Relaxed point defects in SiAsS (Pnna)

Each is one defect in a periodic cell, named by the atoms that it adds and removes. Nearby atoms may have rearranged, and its site needn't be the most stable one. Unless it was free, the lattice is the bulk crystal's, which may come from another functional.

One Si vacancy (As16S16Si15, charge +2), loosely relaxed in r2SCAN+rVV10:
47
Lattice="9.6665 0 0 0 9.6983 0 0 0 11.7441" pbc="T T T"
As 4.403 5.921 1.303
As 7.81 3.786 1.368
As 2.898 3.928 1.574
As 9.328 5.775 1.574
S 6.814 8.314 1.613
S 5.114 1.511 1.687
S 2.074 8.226 1.749
S 0.545 1.288 1.83
Si 6.005 4.728 2.606
Si 5.984 0.014 3.022
Si 8.838 2.383 3.056
S 4.519 2.982 3.064
Si 7.961 7.131 3.05
Si 3.407 7.184 3.06
Si 1.235 4.837 3.177
Si 1.12 9.448 3.222
S 6.679 5.864 4.287
As 7.571 0.958 4.487
S 0.32 3.466 4.511
S 2.274 6.11 4.533
As 4.572 8.578 4.562
As 9.005 8.636 4.604
As 2.742 0.441 4.964
S 2.81 3.492 7.248
S 9.297 6.308 7.223
As 1.993 9.127 7.229
As 5.327 1.016 7.333
As 0.249 1.158 7.307
S 4.612 6.302 7.286
S 7.648 3.467 7.39
As 6.915 8.829 7.425
Si 3.711 4.886 8.588
Si 0.95 7.302 8.553
Si 1.53 2.586 8.714
Si 8.473 4.96 8.678
Si 3.689 0.175 8.824
Si 5.72 7.337 8.804
Si 8.49 0.094 8.918
Si 6.426 2.476 8.854
As 2.138 5.912 10.079
S 9.623 8.41 10.097
S 2.706 1.508 10.161
As 5.229 3.998 10.222
As 0.45 4.09 10.189
S 4.37 8.352 10.153
S 7.615 1.436 10.32
As 6.897 5.86 10.255

One Si vacancy (As16S16Si15, charge -2), loosely relaxed in r2SCAN+rVV10:
47
Lattice="9.6665 0 0 0 9.6983 0 0 0 11.7441" pbc="T T T"
S 5.463 1.652 1.227
S 0.095 1.429 1.409
S 1.988 8.253 1.398
S 6.971 8.304 1.382
As 7.516 3.963 1.548
As 9.304 5.728 1.546
As 4.315 5.405 1.75
As 2.755 3.443 1.882
Si 6.039 0.196 2.533
Si 1.161 0.081 2.69
Si 3.24 7.275 2.89
Si 8.128 7.302 2.891
Si 8.637 2.447 2.957
Si 1.164 4.785 3.121
Si 6.026 4.686 3.32
As 2.748 1.391 3.89
As 4.305 9.128 4.057
As 7.533 0.876 4.311
S 6.819 6.436 4.349
As 9.319 8.821 4.297
S 2.019 6.309 4.402
S 0.109 3.492 4.468
S 5.55 3.28 4.701
As 0.426 0.885 7.349
S 2.765 3.411 7.342
As 5.235 0.886 7.363
S 7.641 3.419 7.393
S 9.382 6.235 7.399
S 4.528 6.265 7.357
As 2.102 8.767 7.401
As 6.906 8.761 7.378
Si 3.656 4.826 8.675
Si 8.493 4.826 8.744
Si 1.545 2.408 8.807
Si 6.385 2.401 8.806
Si 0.951 7.249 8.837
Si 5.759 7.255 8.821
Si 8.5 9.688 8.911
Si 3.676 9.692 8.958
As 5.214 3.904 10.247
S 2.769 1.414 10.279
S 7.597 1.373 10.256
As 0.412 3.905 10.287
As 2.105 5.734 10.281
As 6.89 5.748 10.281
S 4.559 8.273 10.294
S 9.385 8.28 10.265

One Si vacancy (As16S16Si15, charge -4), loosely relaxed in r2SCAN+rVV10:
47
Lattice="9.6665 0 0 0 9.6983 0 0 0 11.7441" pbc="T T T"
S 5.222 1.562 1.313
S 6.904 8.334 1.437
S 0.3 1.382 1.5
As 2.821 3.916 1.491
As 7.54 3.947 1.541
As 9.238 5.795 1.528
S 2.072 8.291 1.503
As 4.491 5.695 1.61
Si 5.928 0.186 2.623
Si 1.257 0.017 2.913
Si 8.75 2.45 2.909
Si 1.271 4.857 2.926
Si 3.344 7.28 2.929
Si 8.062 7.315 2.908
Si 5.99 4.713 3.258
As 7.531 0.961 4.278
S 0.308 3.494 4.324
S 2.074 6.277 4.348
As 9.211 8.818 4.312
As 4.458 8.873 4.254
As 2.779 0.919 4.371
S 6.922 6.31 4.398
S 5.422 3.346 4.635
As 0.391 0.88 7.301
As 5.24 0.891 7.318
As 2.072 8.769 7.276
S 2.744 3.442 7.371
S 7.601 3.435 7.376
S 4.476 6.241 7.405
S 9.336 6.257 7.382
As 6.89 8.737 7.37
Si 8.476 4.838 8.725
Si 1.494 2.407 8.78
Si 6.362 2.401 8.797
Si 3.608 4.827 8.764
Si 0.976 7.242 8.813
Si 5.728 7.255 8.823
Si 3.63 9.69 8.857
Si 8.491 9.677 8.895
S 2.735 1.388 10.22
S 7.566 1.357 10.248
S 4.512 8.312 10.249
S 9.377 8.274 10.248
As 0.355 3.882 10.29
As 5.211 3.887 10.281
As 6.874 5.751 10.275
As 2.046 5.707 10.378

One Si vacancy (As16S16Si15, charge +1, atomic moments summing to 0.5 μB), loosely relaxed in r2SCAN+rVV10:
47
Lattice="9.6665 0 0 0 9.6983 0 0 0 11.7441" pbc="T T T"
As 7.758 3.894 1.342
As 4.472 6.054 1.266
As 2.958 4.07 1.424
S 0.302 1.32 1.531
As 9.292 5.852 1.498
S 2.049 8.28 1.544
S 5.242 1.64 1.648
S 6.821 8.39 1.59
Si 6.021 4.867 2.614
Si 8.805 2.427 2.942
Si 3.369 7.337 2.945
Si 1.129 9.618 2.934
Si 6.006 0.095 3.007
S 4.564 3.107 2.989
Si 1.256 4.907 3.022
Si 8.005 7.234 3.02
S 0.419 3.454 4.334
S 6.717 6.005 4.292
S 2.244 6.208 4.393
As 2.692 0.824 4.506
As 7.635 0.997 4.469
As 9.158 8.731 4.498
As 4.418 8.806 4.469
As 0.412 0.867 7.424
As 5.26 0.892 7.394
S 2.763 3.439 7.364
S 7.608 3.443 7.357
S 4.495 6.288 7.422
S 9.413 6.265 7.426
As 2.088 8.757 7.458
As 6.914 8.757 7.453
Si 3.641 4.831 8.724
Si 8.483 4.841 8.712
Si 1.549 2.413 8.814
Si 6.401 2.417 8.811
Si 0.933 7.264 8.915
Si 5.739 7.275 8.872
Si 3.674 0.022 8.967
Si 8.495 9.683 8.993
As 5.237 3.909 10.248
S 2.777 1.441 10.29
S 7.609 1.429 10.297
As 0.374 3.881 10.264
As 2.067 5.696 10.322
As 6.906 5.753 10.267
S 4.538 8.316 10.322
S 9.38 8.292 10.355

One Si vacancy (As16S16Si15, charge -1, atomic moments summing to 0.6 μB), loosely relaxed in r2SCAN+rVV10:
47
Lattice="9.6665 0 0 0 9.6983 0 0 0 11.7441" pbc="T T T"
S 5.5 1.703 1.242
S 6.971 8.292 1.338
S 0.094 1.431 1.393
S 1.94 8.229 1.405
As 9.286 5.726 1.53
As 7.489 3.966 1.646
As 4.308 5.419 1.743
As 2.738 3.462 1.873
Si 6.035 0.161 2.492
Si 1.149 0.087 2.685
Si 3.209 7.273 2.889
Si 8.103 7.309 2.88
Si 8.67 2.432 2.961
Si 1.148 4.788 3.128
Si 5.97 4.732 3.354
As 2.75 1.425 3.844
As 4.31 9.138 4.016
As 7.503 0.874 4.254
As 9.29 8.834 4.304
S 1.988 6.316 4.41
S 6.795 6.466 4.36
S 0.123 3.472 4.478
S 5.554 3.257 4.699
S 2.771 3.407 7.35
As 0.434 0.888 7.367
As 5.243 0.882 7.378
S 7.658 3.404 7.398
S 9.396 6.231 7.39
S 4.542 6.26 7.358
As 2.113 8.772 7.4
As 6.917 8.762 7.394
Si 3.666 4.824 8.676
Si 8.51 4.823 8.736
Si 1.558 2.406 8.82
Si 6.395 2.396 8.813
Si 0.964 7.243 8.829
Si 5.771 7.247 8.825
Si 8.513 9.681 8.925
Si 3.684 9.685 8.965
As 5.222 3.902 10.243
S 2.779 1.404 10.29
S 7.607 1.37 10.264
As 0.426 3.91 10.286
As 2.121 5.736 10.281
As 6.908 5.736 10.274
S 4.563 8.258 10.295
S 9.402 8.268 10.266

One Si vacancy (As16S16Si15, charge -3, atomic moments summing to 0.5 μB), loosely relaxed in r2SCAN+rVV10:
47
Lattice="9.6665 0 0 0 9.6983 0 0 0 11.7441" pbc="T T T"
S 5.391 1.635 1.273
S 0.171 1.403 1.443
S 2.026 8.258 1.414
S 6.929 8.331 1.408
As 7.514 3.954 1.542
As 9.248 5.773 1.532
As 2.785 3.707 1.727
As 4.399 5.575 1.66
Si 5.987 0.199 2.587
Si 1.2 0.039 2.761
Si 8.689 2.455 2.934
Si 3.289 7.29 2.891
Si 8.078 7.309 2.896
Si 1.202 4.85 3.019
Si 5.989 4.703 3.283
As 2.785 1.173 4.026
As 4.369 8.995 4.157
As 7.54 0.921 4.305
As 9.268 8.814 4.289
S 0.194 3.518 4.391
S 2.039 6.326 4.368
S 6.852 6.379 4.374
S 5.497 3.318 4.683
As 0.423 0.878 7.337
As 5.231 0.882 7.346
S 2.759 3.413 7.362
S 7.629 3.414 7.39
S 4.508 6.248 7.38
S 9.376 6.225 7.396
As 6.895 8.748 7.377
As 2.093 8.754 7.374
Si 3.643 4.816 8.714
Si 8.493 4.814 8.745
Si 1.53 2.402 8.812
Si 6.375 2.393 8.806
Si 0.953 7.237 8.834
Si 5.748 7.246 8.826
Si 3.662 9.684 8.934
Si 8.495 9.679 8.903
S 2.765 1.399 10.271
S 7.583 1.355 10.257
As 0.392 3.886 10.311
As 5.21 3.884 10.273
As 2.078 5.717 10.315
As 6.882 5.734 10.28
S 4.546 8.279 10.286
S 9.377 8.271 10.259

One As vacancy (As15S16Si16, charge +1), relaxed in r2SCAN+rVV10:
47
Lattice="9.6665 0 0 0 9.6983 0 0 0 11.7441" pbc="T T T"
S 1.983 8.253 1.216
S 5.433 1.524 1.265
S 0.332 1.523 1.458
As 2.803 3.87 1.573
As 7.61 3.936 1.58
As 9.309 5.742 1.606
As 4.451 5.769 1.567
S 6.926 8.196 1.557
Si 0.622 9.373 2.321
Si 6.096 0.095 2.719
Si 4.052 2.123 2.825
Si 3.251 7.501 2.862
Si 8.799 2.497 3.051
Si 1.281 4.872 3.142
Si 8.085 7.16 3.066
Si 5.978 4.78 3.157
As 4.099 9.525 4.053
As 7.633 0.907 4.374
S 5.147 3.205 4.378
S 2.086 6.472 4.365
As 9.323 8.794 4.359
S 0.429 3.43 4.482
S 6.835 6.205 4.524
S 7.569 3.426 7.33
S 9.386 6.253 7.347
As 0.421 0.88 7.387
As 5.209 0.89 7.396
S 2.769 3.401 7.365
S 4.51 6.268 7.371
As 2.099 8.771 7.425
As 6.887 8.777 7.4
Si 3.64 4.833 8.692
Si 8.471 4.833 8.66
Si 1.539 2.407 8.822
Si 6.364 2.422 8.802
Si 0.927 7.249 8.824
Si 5.753 7.253 8.826
Si 8.486 9.692 8.929
Si 3.659 9.689 8.989
As 0.359 3.909 10.236
As 5.218 3.927 10.248
As 6.916 5.747 10.245
S 2.748 1.411 10.304
S 7.614 1.426 10.251
As 2.057 5.726 10.26
S 4.568 8.271 10.31
S 9.341 8.256 10.265

One As vacancy (As15S16Si16, charge -1), loosely relaxed in r2SCAN+rVV10:
47
Lattice="9.6665 0 0 0 9.6983 0 0 0 11.7441" pbc="T T T"
As 2.773 4.035 1.341
S 2.334 8.515 1.421
S 0.414 1.395 1.476
S 5.157 1.377 1.495
As 9.168 5.717 1.506
As 4.523 5.786 1.548
As 7.528 3.824 1.572
S 6.827 8.21 1.658
Si 3.609 2.279 2.722
Si 1.886 0.38 2.869
Si 8.83 2.342 2.909
Si 1.184 4.83 2.948
Si 3.354 7.354 2.928
Si 5.91 9.663 2.964
Si 8.149 7.221 3.056
Si 5.927 4.706 3.159
S 4.791 3.249 4.338
S 0.426 3.372 4.334
S 1.984 6.321 4.251
As 7.679 0.868 4.364
As 9.456 8.849 4.406
As 4.205 8.906 4.428
S 6.934 6.092 4.506
S 7.579 3.426 7.318
S 4.482 6.269 7.335
S 9.343 6.274 7.317
As 6.876 8.785 7.345
As 0.399 0.914 7.362
As 5.205 0.909 7.355
S 2.731 3.424 7.356
As 2.066 8.793 7.372
Si 8.457 4.853 8.644
Si 3.616 4.853 8.677
Si 1.514 2.425 8.82
Si 6.352 2.429 8.78
Si 0.894 7.279 8.779
Si 5.729 7.271 8.777
Si 3.638 0.007 8.936
Si 8.458 0.006 8.897
S 7.585 1.426 10.239
As 0.346 3.948 10.231
As 5.207 3.94 10.223
As 2.034 5.78 10.232
As 6.891 5.773 10.217
S 9.337 8.29 10.237
S 2.745 1.419 10.275
S 4.54 8.285 10.257

One As vacancy (As15S16Si16, charge -3), loosely relaxed in r2SCAN+rVV10:
47
Lattice="9.6665 0 0 0 9.6983 0 0 0 11.7441" pbc="T T T"
S 0.094 1.294 1.264
S 1.991 8.152 1.429
As 7.554 4.002 1.485
As 9.289 5.814 1.472
S 4.998 1.426 1.638
As 2.895 3.892 1.576
As 4.488 5.784 1.596
S 6.858 8.276 1.569
Si 1.551 0.272 2.675
Si 8.699 2.367 2.75
Si 5.866 9.657 2.92
Si 1.234 4.826 2.955
Si 3.279 7.332 2.96
Si 8.238 7.372 2.964
Si 6.068 4.873 3.16
Si 3.625 2.161 3.307
S 0.31 3.34 4.205
As 7.597 0.924 4.299
As 9.415 8.969 4.305
S 2.042 6.213 4.369
S 7.131 6.264 4.439
As 4.23 8.903 4.38
S 5.24 3.466 4.464
As 0.41 0.901 7.342
As 5.22 0.892 7.288
S 2.741 3.42 7.348
S 7.617 3.436 7.325
S 4.487 6.26 7.341
As 6.896 8.764 7.319
S 9.365 6.262 7.372
As 2.072 8.768 7.365
Si 6.352 2.419 8.74
Si 3.622 4.839 8.687
Si 8.48 4.834 8.694
Si 1.526 2.411 8.815
Si 0.929 7.266 8.826
Si 5.744 7.263 8.771
Si 3.661 0.003 8.899
Si 8.467 9.693 8.881
S 7.565 1.411 10.211
As 5.216 3.913 10.223
As 6.884 5.762 10.233
S 4.555 8.293 10.245
S 2.776 1.404 10.258
As 0.377 3.917 10.273
As 2.069 5.749 10.294
S 9.352 8.305 10.25

One As vacancy (As15S16Si16, charge -2, atomic moments summing to 0.5 μB), relaxed in r2SCAN+rVV10:
47
Lattice="9.6665 0 0 0 9.6983 0 0 0 11.7441" pbc="T T T"
As 2.788 4.045 1.344
S 5.275 1.39 1.424
S 0.419 1.431 1.48
As 4.506 5.818 1.55
S 2.335 8.586 1.502
As 7.557 3.827 1.576
As 9.168 5.745 1.597
S 6.851 8.188 1.641
Si 3.677 2.234 2.638
Si 8.843 2.339 2.925
Si 5.962 9.669 2.934
Si 1.907 0.497 2.973
Si 1.223 4.848 2.973
Si 3.386 7.417 2.96
Si 5.906 4.684 3.125
Si 8.081 7.215 3.135
S 4.784 3.23 4.283
S 0.431 3.4 4.345
S 2.046 6.326 4.281
As 7.654 0.876 4.362
As 9.319 8.77 4.427
As 4.36 8.907 4.435
S 6.874 6.006 4.511
As 0.391 0.899 7.322
S 7.561 3.424 7.318
S 9.321 6.265 7.3
As 2.066 8.786 7.331
As 6.859 8.774 7.308
As 5.193 0.901 7.356
S 2.731 3.421 7.368
S 4.47 6.263 7.351
Si 8.449 4.848 8.641
Si 3.611 4.846 8.696
Si 0.885 7.277 8.745
Si 1.494 2.409 8.808
Si 6.342 2.42 8.782
Si 5.716 7.286 8.779
Si 3.615 0 8.926
Si 8.444 9.695 8.861
S 7.595 1.417 10.223
As 0.332 3.934 10.231
As 5.202 3.926 10.242
As 2.007 5.779 10.224
As 6.875 5.772 10.208
S 9.333 8.289 10.207
S 2.715 1.404 10.272
S 4.515 8.287 10.26

One S vacancy (As16S15Si16, charge +2), relaxed in r2SCAN+rVV10:
47
Lattice="9.6665 0 0 0 9.6983 0 0 0 11.7441" pbc="T T T"
S 5.1 1.377 1.412
As 4.394 5.767 1.401
S 6.998 8.332 1.447
As 2.755 3.908 1.482
As 7.657 3.985 1.46
As 9.331 5.813 1.503
S 1.957 8.33 1.535
Si 5.991 9.682 2.75
Si 3.949 2.409 2.893
Si 3.278 7.264 2.92
Si 8.127 7.292 2.943
Si 1.223 4.865 3.04
Si 5.986 4.899 2.989
Si 1.348 9.502 3.176
Si 8.402 2.742 3.287
S 0.443 3.304 4.333
S 5.225 3.407 4.321
As 7.478 0.932 4.424
S 2.091 6.252 4.406
S 6.834 6.305 4.35
As 4.475 8.747 4.36
As 2.888 0.958 4.499
As 9.194 8.82 4.458
S 2.769 3.414 7.33
S 7.597 3.41 7.308
S 9.38 6.25 7.3
S 4.528 6.264 7.322
As 0.411 0.894 7.374
As 5.212 0.907 7.382
As 2.083 8.778 7.404
As 6.894 8.801 7.382
Si 8.484 4.837 8.628
Si 3.644 4.847 8.652
Si 1.547 2.419 8.795
Si 6.378 2.423 8.782
Si 0.913 7.25 8.78
Si 5.75 7.259 8.78
Si 8.489 0 8.925
Si 3.65 -0.001 8.954
As 0.377 3.93 10.208
As 5.225 3.935 10.203
As 2.069 5.757 10.216
As 6.922 5.757 10.198
S 9.35 8.248 10.238
S 2.746 1.415 10.275
S 7.589 1.413 10.252
S 4.567 8.277 10.263

One S vacancy (As16S15Si16, charge -2), relaxed in r2SCAN+rVV10:
47
Lattice="9.6665 0 0 0 9.6983 0 0 0 11.7441" pbc="T T T"
S 6.964 8.284 1.449
S 5.104 1.431 1.476
As 2.72 3.911 1.516
As 4.385 5.805 1.5
As 7.604 3.868 1.607
As 9.247 5.708 1.55
S 1.942 8.517 1.562
Si 9.343 2.187 2.569
Si 6.098 0.036 2.772
Si 3.207 7.358 2.871
Si 1.084 0.162 3.015
Si 3.897 2.429 2.968
Si 6.002 4.873 2.999
Si 8.142 7.259 2.957
Si 1.181 4.802 3.081
As 7.745 1.05 4.11
As 4.507 8.775 4.292
As 2.855 0.885 4.445
S 0.436 3.317 4.373
S 5.053 3.526 4.389
S 2.054 6.31 4.363
S 6.875 6.275 4.38
As 9.21 8.752 4.462
As 0.385 0.894 7.336
As 5.206 0.925 7.391
S 2.754 3.424 7.36
S 7.574 3.419 7.374
S 9.33 6.244 7.358
S 4.51 6.255 7.37
As 2.064 8.767 7.389
As 6.872 8.797 7.372
Si 3.632 4.835 8.706
Si 8.452 4.839 8.71
Si 1.505 2.417 8.793
Si 6.356 2.422 8.839
Si 0.904 7.25 8.798
Si 5.741 7.268 8.816
Si 3.628 0 8.943
Si 8.472 9.696 8.909
S 9.346 8.269 10.249
S 2.714 1.409 10.271
S 7.601 1.399 10.277
As 0.36 3.909 10.266
As 5.2 3.926 10.288
As 2.039 5.752 10.258
As 6.881 5.76 10.283
S 4.516 8.285 10.278

One S vacancy (As16S15Si16, charge +1, atomic moments summing to 0.6 μB), loosely relaxed in r2SCAN+rVV10:
47
Lattice="9.6665 0 0 0 9.6983 0 0 0 11.7441" pbc="T T T"
S 5.159 1.453 1.458
As 7.752 3.814 1.497
As 2.786 3.988 1.478
As 4.45 5.815 1.472
As 9.291 5.763 1.503
S 6.944 8.324 1.499
S 1.866 8.501 1.498
Si 6.009 0.034 2.813
Si 0.987 0.225 2.908
Si 3.939 2.48 2.902
Si 3.197 7.421 2.852
Si 8.988 2.225 2.981
Si 6.083 4.814 3.029
Si 1.213 4.901 3.042
Si 8.125 7.262 2.959
As 2.756 1.004 4.334
S 2.062 6.356 4.344
As 4.377 8.849 4.324
As 7.575 0.928 4.399
S 0.457 3.411 4.382
S 5.158 3.441 4.376
S 6.885 6.252 4.384
As 9.221 8.776 4.44
S 2.777 3.398 7.343
S 7.587 3.392 7.343
S 9.359 6.227 7.331
As 0.403 0.877 7.366
As 5.208 0.89 7.397
S 4.524 6.248 7.359
As 2.077 8.759 7.41
As 6.878 8.772 7.408
Si 3.648 4.818 8.68
Si 8.478 4.81 8.668
Si 1.541 2.403 8.792
Si 6.371 2.398 8.815
Si 0.908 7.227 8.793
Si 5.744 7.238 8.824
Si 8.482 9.678 8.928
Si 3.649 9.676 8.966
As 0.377 3.893 10.233
As 5.215 3.903 10.245
As 2.056 5.729 10.232
As 6.91 5.727 10.244
S 9.353 8.241 10.247
S 2.732 1.396 10.277
S 7.6 1.388 10.272
S 4.539 8.254 10.293

One S vacancy (As16S15Si16, charge -1, atomic moments summing to 0.4 μB), loosely relaxed in r2SCAN+rVV10:
47
Lattice="9.6665 0 0 0 9.6983 0 0 0 11.7441" pbc="T T T"
S 5.136 1.427 1.475
As 7.667 3.84 1.516
As 2.766 3.937 1.515
As 9.279 5.723 1.526
As 4.416 5.797 1.501
S 6.965 8.295 1.475
S 1.934 8.497 1.521
Si 6.056 0.015 2.8
Si 9.106 2.191 2.759
Si 1.051 0.21 2.911
Si 3.93 2.444 2.949
Si 3.206 7.37 2.864
Si 6.07 4.841 3.002
Si 8.16 7.262 2.954
Si 1.206 4.848 3.071
As 7.654 0.972 4.264
As 4.45 8.784 4.312
As 2.81 0.923 4.379
S 0.396 3.376 4.361
S 5.133 3.487 4.376
S 2.063 6.322 4.366
S 6.903 6.262 4.374
As 9.25 8.769 4.431
As 0.394 0.884 7.369
As 5.208 0.904 7.396
S 2.763 3.418 7.357
S 7.585 3.41 7.365
S 9.34 6.249 7.351
S 4.511 6.262 7.364
As 2.069 8.767 7.392
As 6.877 8.783 7.38
Si 3.636 4.838 8.696
Si 8.46 4.837 8.694
Si 1.518 2.421 8.801
Si 6.357 2.417 8.827
Si 0.9 7.256 8.802
Si 5.735 7.268 8.82
Si 8.464 9.692 8.926
Si 3.627 9.697 8.957
As 2.04 5.747 10.245
S 2.719 1.414 10.282
S 7.586 1.4 10.281
As 0.36 3.908 10.259
As 5.201 3.92 10.27
As 6.884 5.752 10.261
S 4.516 8.279 10.287
S 9.339 8.263 10.258

One interstitial Si atom (As16S16Si17, charge +2), relaxed in r2SCAN+rVV10:
49
Lattice="9.6665 0 0 0 9.6983 0 0 0 11.7441" pbc="T T T"
S 0.278 1.472 1.324
S 5.183 1.487 1.342
As 2.839 4.027 1.385
As 7.688 4.055 1.443
As 4.575 5.827 1.383
S 2.056 8.238 1.414
S 7.037 8.376 1.427
As 9.378 5.878 1.498
Si 1.232 0.096 2.636
Si 6.119 0.124 2.698
Si 8.82 2.519 2.844
Si 4.021 2.554 2.804
Si 3.436 7.335 2.791
Si 8.161 7.323 2.932
Si 1.276 4.863 3.001
Si 6.11 4.937 3.01
As 2.821 0.996 4.168
As 4.501 8.904 4.223
As 9.289 8.97 4.231
As 7.577 1.111 4.305
S 0.432 3.429 4.319
S 5.244 3.475 4.308
S 2.404 6.143 4.373
S 6.917 6.373 4.38
Si 1.871 8.393 5.229
As 5.157 0.874 7.273
S 7.559 3.349 7.296
S 2.637 3.421 7.279
S 9.273 6.241 7.326
S 4.388 6.294 7.287
As 6.838 8.757 7.342
As 0.23 0.937 7.409
As 1.851 8.818 7.64
Si 3.526 4.846 8.603
Si 8.38 4.792 8.635
Si 6.266 2.402 8.735
Si 5.663 7.24 8.738
Si 1.453 2.445 8.778
Si 3.686 0.037 8.933
Si 0.724 7.163 8.89
Si 8.325 9.686 8.959
As 5.104 3.92 10.145
S 2.686 1.407 10.216
As 0.281 3.905 10.227
As 1.988 5.721 10.246
As 6.804 5.73 10.175
S 4.477 8.265 10.229
S 7.411 1.399 10.262
S 9.213 8.262 10.294

One interstitial Si atom (As16S16Si17, charge +4), loosely relaxed in r2SCAN+rVV10:
49
Lattice="9.6665 0 0 0 9.6983 0 0 0 11.7441" pbc="T T T"
S 0.272 1.516 1.24
S 2.159 8.231 1.244
As 2.783 3.97 1.446
As 7.557 3.992 1.445
As 9.284 5.785 1.44
S 5.02 1.395 1.504
As 4.518 5.753 1.464
S 6.995 8.34 1.501
Si 1.2 0.015 2.383
Si 6.012 0.021 2.812
Si 8.776 2.493 2.801
Si 3.306 7.258 2.822
Si 3.965 2.594 2.938
Si 8.079 7.157 2.921
Si 1.197 4.883 3.007
Si 6.038 4.865 3.096
As 2.771 0.772 4.034
As 9.268 8.98 4.025
As 7.595 1.051 4.287
S 0.357 3.402 4.294
S 2.032 6.362 4.301
As 4.452 8.708 4.334
S 5.195 3.422 4.455
S 6.873 6.321 4.45
Si 1.177 0.027 5.678
As 5.241 0.904 7.244
S 9.387 6.22 7.247
S 4.412 6.321 7.22
S 7.753 3.274 7.287
S 2.722 3.402 7.252
As 6.9 8.757 7.273
As 0.353 0.918 7.684
As 2.047 8.783 7.651
Si 8.494 4.798 8.588
Si 3.635 4.852 8.552
Si 6.382 2.408 8.702
Si 5.73 7.219 8.66
Si 0.818 7.114 8.82
Si 1.634 2.552 8.855
Si 3.846 0.082 8.963
Si 8.259 9.563 9.017
As 5.204 3.924 10.1
As 6.894 5.734 10.106
As 2.113 5.739 10.214
S 4.602 8.251 10.201
S 2.794 1.41 10.256
S 7.468 1.363 10.267
As 0.367 3.957 10.25
S 9.329 8.211 10.261

One interstitial Si atom (As16S16Si17, charge -2), loosely relaxed in r2SCAN+rVV10:
49
Lattice="9.6665 0 0 0 9.6983 0 0 0 11.7441" pbc="T T T"
S 0.789 7.851 0.662
Si 2.635 8.531 1.215
As 9.302 5.561 1.359
S 0.568 1.642 1.535
S 7.035 8.319 1.469
As 7.607 3.74 1.63
As 3.012 3.91 1.579
As 4.754 5.675 1.601
S 5.263 1.41 1.661
Si 1.556 0.194 2.756
Si 8.4 7.267 2.777
Si 3.62 7.278 2.883
Si 6.233 9.674 2.915
Si 8.927 2.44 3.012
Si 1.304 4.874 2.969
Si 4.105 2.462 3.142
Si 6.246 4.81 3.201
S 2.143 6.404 4.205
As 9.594 8.786 4.203
As 7.88 0.854 4.397
S 0.444 3.551 4.425
S 7.197 6.322 4.36
As 2.957 0.957 4.53
As 4.637 8.769 4.453
S 5.299 3.497 4.594
S 9.388 6.236 7.197
S 4.439 6.271 7.202
As 6.724 8.977 7.19
As 0.491 0.864 7.291
S 2.668 3.477 7.261
S 7.513 3.481 7.263
As 2.163 8.763 7.543
As 5.004 0.985 7.557
Si 3.561 4.9 8.565
Si 8.361 4.953 8.564
Si 8.374 0.085 8.673
Si 1.511 2.433 8.745
Si 0.82 7.265 8.724
Si 5.433 7.571 8.656
Si 6.304 2.513 8.758
Si 3.75 9.414 9.296
S 9.032 8.248 9.961
S 7.61 1.482 10.132
As 0.27 3.951 10.121
As 5.169 4.064 10.136
As 6.752 5.989 10.059
S 2.688 1.505 10.237
As 1.98 5.762 10.167
S 4.06 8.507 11.293

One interstitial Si atom (As16S16Si17, charge -4), loosely relaxed in r2SCAN+rVV10:
49
Lattice="9.6665 0 0 0 9.6983 0 0 0 11.7441" pbc="T T T"
S 1.155 8.07 1.093
Si 3.129 9.058 1.188
S 0.269 1.577 1.348
As 9.221 5.736 1.405
As 2.947 3.968 1.525
As 7.606 3.844 1.565
As 4.667 5.737 1.6
S 6.978 8.295 1.605
S 5.237 1.324 1.714
Si 1.226 0.057 2.542
Si 1.294 5.016 2.904
Si 3.774 7.53 2.928
Si 8.901 2.492 2.961
Si 8.206 7.217 3
Si 3.842 2.337 3.065
Si 6.184 9.649 3.12
Si 6.116 4.724 3.161
S 2.165 6.559 4.101
As 2.437 0.962 4.279
S 0.381 3.708 4.329
As 9.444 8.799 4.276
As 7.845 0.963 4.439
S 5.121 3.356 4.487
S 7.202 5.996 4.472
As 4.972 8.519 4.653
S 4.474 6.169 7.126
As 6.872 8.901 7.225
As 0.443 0.867 7.333
S 2.664 3.45 7.259
S 7.566 3.482 7.265
S 9.382 6.286 7.258
As 5.124 0.924 7.451
As 2.159 8.772 7.483
Si 3.6 4.867 8.545
Si 8.392 4.939 8.596
Si 5.443 7.51 8.566
Si 6.344 2.473 8.723
Si 8.423 0.03 8.806
Si 1.556 2.385 8.766
Si 0.872 7.298 8.757
Si 3.841 9.343 9.17
As 6.739 5.971 10.022
As 0.323 3.936 10.132
As 5.2 4.021 10.12
S 9.201 8.264 10.145
S 2.806 1.464 10.184
S 7.612 1.493 10.172
As 2.02 5.758 10.154
S 4.2 8.38 11.108

One interstitial Si atom (As16S16Si17, charge +3, atomic moments summing to 0.6 μB), loosely relaxed in r2SCAN+rVV10:
49
Lattice="9.6665 0 0 0 9.6983 0 0 0 11.7441" pbc="T T T"
S 0.238 1.492 1.259
S 2.084 8.239 1.274
S 5.03 1.423 1.4
As 2.752 3.993 1.407
As 7.568 3.997 1.421
As 4.484 5.775 1.423
As 9.277 5.801 1.422
S 6.928 8.33 1.419
Si 1.159 0.025 2.462
Si 5.991 0.045 2.723
Si 8.753 2.496 2.801
Si 3.937 2.569 2.849
Si 3.29 7.28 2.804
Si 8.051 7.209 2.866
Si 1.179 4.885 2.992
Si 6.017 4.873 3.032
As 2.739 0.829 4.082
As 9.175 8.962 4.054
As 7.529 1.062 4.254
S 0.346 3.406 4.285
S 2.066 6.329 4.3
As 4.44 8.765 4.26
S 5.17 3.417 4.364
S 6.862 6.312 4.382
Si 1.361 9.251 5.63
S 7.655 3.395 7.202
As 5.227 0.889 7.294
S 2.761 3.439 7.267
S 9.436 6.277 7.316
As 6.898 8.755 7.296
S 4.364 6.402 7.372
As 0.471 0.794 7.547
As 2.168 8.704 7.83
Si 8.478 4.812 8.563
Si 3.617 4.853 8.643
Si 6.396 2.447 8.662
Si 1.619 2.488 8.782
Si 5.755 7.274 8.767
Si 8.366 9.606 8.946
Si 0.835 7.116 8.956
Si 3.897 0.11 9.093
As 5.232 3.914 10.136
As 6.918 5.729 10.135
S 7.578 1.441 10.176
As 0.31 3.857 10.193
S 2.792 1.482 10.285
As 2.048 5.638 10.307
S 9.28 8.24 10.31
S 4.735 8.344 10.354
